Relaxed structures: Ni2Zn3Sn2

One point defect at a time was put into Ni2Zn3Sn2: Ni vacancy (8-fold site); Zn vacancy (9-fold site). The perfect cell has 42 atoms. Its lattice was held, and the atoms relaxed.

Ni2Zn3Sn2 (P63/mmc), relaxed in r2SCAN:
{"group": "P6_3/mmc", "cell": {"a": 4.148, "c": 15.018}, "sites": [["Ni", "2a", 0, 0, 0], ["Ni", "2c", "1/3", "2/3", 0.25], ["Sn", "4f", "1/3", "2/3", 0.0724], ["Zn", "2d", "1/3", "2/3", 0.75], ["Zn", "4e", 0, 0, 0.1678]]}

Ni2Zn3Sn2 (P63/mmc), relaxed in PBEsol:
{"group": "P6_3/mmc", "cell": {"a": 4.13, "c": 14.957}, "sites": [["Ni", "2a", 0, 0, 0], ["Ni", "2d", "1/3", "2/3", 0.75], ["Sn", "4f", "1/3", "2/3", 0.5724], ["Zn", "2c", "1/3", "2/3", 0.25], ["Zn", "4e", 0, 0, 0.1678]]}

A neutral Ni vacancy (8-fold site) in Ni2Zn3Sn2 (P63/mmc), 42-atom cell, relaxed in r2SCAN:
{"group": "P-31m", "cell": {"a": 7.185, "c": 15.018}, "sites": [["Ni", "1b", 0, 0, 0.5], ["Ni", "2c", "1/3", "2/3", 0], ["Ni", "2d", "1/3", "2/3", 0.5], ["Ni", "6k", 0, 0.3318, 0.2498], ["Sn", "6k", 0, 0.3283, 0.0722], ["Sn", "6k", 0, 0.3326, 0.4276], ["Zn", "2e", 0, 0, 0.1659], ["Zn", "2e", 0, 0, 0.3314], ["Zn", "4h", "1/3", "2/3", 0.1677], ["Zn", "4h", "1/3", "2/3", 0.3319], ["Zn", "6k", 0, 0.3348, 0.7517]]}

A neutral Ni vacancy (8-fold site) in Ni2Zn3Sn2 (P63/mmc), 42-atom cell, relaxed in PBEsol:
{"group": "P-31m", "cell": {"a": 7.153, "c": 14.957}, "sites": [["Ni", "1b", 0, 0, 0.5], ["Ni", "2c", "1/3", "2/3", 0], ["Ni", "2d", "1/3", "2/3", 0.5], ["Ni", "6k", 0, 0.3316, 0.2497], ["Sn", "6k", 0, 0.3275, 0.0718], ["Sn", "6k", 0, 0.3326, 0.4276], ["Zn", "2e", 0, 0, 0.1661], ["Zn", "2e", 0, 0, 0.3316], ["Zn", "4h", "1/3", "2/3", 0.1675], ["Zn", "4h", "1/3", "2/3", 0.3318], ["Zn", "6k", 0, 0.335, 0.7518]]}

A neutral Zn vacancy (9-fold site) in Ni2Zn3Sn2 (P63/mmc), 42-atom cell, relaxed in r2SCAN:
{"group": "P-62m", "cell": {"a": 7.185, "c": 15.018}, "sites": [["Ni", "1a", 0, 0, 0], ["Ni", "2c", "1/3", "2/3", 0], ["Ni", "3g", 0, 0.3233, 0.5], ["Ni", "6i", 0, 0.6671, 0.2506], ["Sn", "2e", 0, 0, 0.1785], ["Sn", "4h", "1/3", "2/3", 0.1783], ["Sn", "6i", 0, 0.3357, 0.3241], ["Zn", "2d", "1/3", "2/3", 0.5], ["Zn", "3f", 0, 0.3334, 0], ["Zn", "6i", 0, 0.6671, 0.0825], ["Zn", "6i", 0, 0.6769, 0.4188]]}

A neutral Zn vacancy (9-fold site) in Ni2Zn3Sn2 (P63/mmc), 42-atom cell, relaxed in PBEsol:
{"group": "P-62m", "cell": {"a": 7.153, "c": 14.957}, "sites": [["Ni", "1b", 0, 0, 0.5], ["Ni", "2d", "1/3", "2/3", 0.5], ["Ni", "3f", 0, 0.6788, 0], ["Ni", "6i", 0, 0.3327, 0.2493], ["Sn", "2e", 0, 0, 0.3213], ["Sn", "4h", "1/3", "2/3", 0.3218], ["Sn", "6i", 0, 0.6635, 0.176], ["Zn", "2c", "1/3", "2/3", 0], ["Zn", "3g", 0, 0.6665, 0.5], ["Zn", "6i", 0, 0.3223, 0.0812], ["Zn", "6i", 0, 0.3328, 0.4175]]}
